Relaxed crystal structures

CsFeO2 (Ima2), relaxed in HSE06:
{"group": "Ima2", "cell": {"a": 5.991, "b": 8.423, "c": 5.898}, "sites": [["Fe", "4b", 0.25, 0.1262, 0.04], ["Cs", "4b", 0.25, 0.6261, 0.045], ["O", "4a", 0, 0, -0.0083], ["O", "4b", 0.25, 0.205, 0.3354]]}
